Relaxed crystal structures

Pd5TlSe (P4/mmm), relaxed in r2SCAN:
{"group": "P4/mmm", "cell": {"a": 4.064, "c": 7.156}, "sites": [["Pd", "1a", 0, 0, 0], ["Pd", "4i", 0, 0.5, 0.2847], ["Tl", "1c", 0.5, 0.5, 0], ["Se", "1b", 0, 0, 0.5]]}

Pd6GaSe2 (I4mm), relaxed in r2SCAN:
{"group": "I4mm", "cell": {"a": 3.939, "c": 19.787}, "sites": [["Pd", "2a", 0, 0, 0], ["Pd", "2a", 0, 0, 0.2945], ["Pd", "4b", 0, 0.5, 0.096], ["Pd", "4b", 0, 0.5, 0.4038], ["Ga", "2a", 0, 0, 0.4978], ["Se", "2a", 0, 0, 0.1724], ["Se", "2a", 0, 0, 0.8175]]}

Pd5ZnSe (P4/mmm), relaxed in r2SCAN:
{"group": "P4/mmm", "cell": {"a": 3.954, "c": 7.013}, "sites": [["Pd", "1a", 0, 0, 0], ["Pd", "4i", 0, 0.5, 0.2711], ["Zn", "1c", 0.5, 0.5, 0], ["Se", "1b", 0, 0, 0.5]]}

Pd5BiSe (P4/mmm), relaxed in r2SCAN:
{"group": "P4/mmm", "cell": {"a": 4.17, "c": 7.037}, "sites": [["Pd", "1a", 0, 0, 0], ["Pd", "4i", 0, 0.5, 0.2885], ["Bi", "1c", 0.5, 0.5, 0], ["Se", "1b", 0, 0, 0.5]]}

Pd5SbSe (P4/mmm), relaxed in r2SCAN:
{"group": "P4/mmm", "cell": {"a": 4.143, "c": 6.888}, "sites": [["Pd", "1a", 0, 0, 0], ["Pd", "4i", 0, 0.5, 0.2768], ["Sb", "1c", 0.5, 0.5, 0], ["Se", "1b", 0, 0, 0.5]]}

Pd5InSe (P4/mmm), relaxed in r2SCAN:
{"group": "P4/mmm", "cell": {"a": 4.047, "c": 7.077}, "sites": [["Pd", "1a", 0, 0, 0], ["Pd", "4i", 0, 0.5, 0.279], ["In", "1c", 0.5, 0.5, 0], ["Se", "1b", 0, 0, 0.5]]}

Pd5HgSe (P4/mmm), relaxed in r2SCAN:
{"group": "P4/mmm", "cell": {"a": 4.043, "c": 7.103}, "sites": [["Pd", "1a", 0, 0, 0], ["Pd", "4i", 0, 0.5, 0.2862], ["Hg", "1c", 0.5, 0.5, 0], ["Se", "1b", 0, 0, 0.5]]}

Pd5CdSe (P4/mmm), relaxed in r2SCAN:
{"group": "P4/mmm", "cell": {"a": 4.029, "c": 7.074}, "sites": [["Pd", "1a", 0, 0, 0], ["Pd", "4i", 0, 0.5, 0.2835], ["Cd", "1c", 0.5, 0.5, 0], ["Se", "1b", 0, 0, 0.5]]}

SrPd5Se (P4/mmm), relaxed in r2SCAN:
{"group": "P4/mmm", "cell": {"a": 4.152, "c": 7.313}, "sites": [["Pd", "1a", 0, 0, 0], ["Pd", "4i", 0, 0.5, 0.2986], ["Sr", "1c", 0.5, 0.5, 0], ["Se", "1b", 0, 0, 0.5]]}
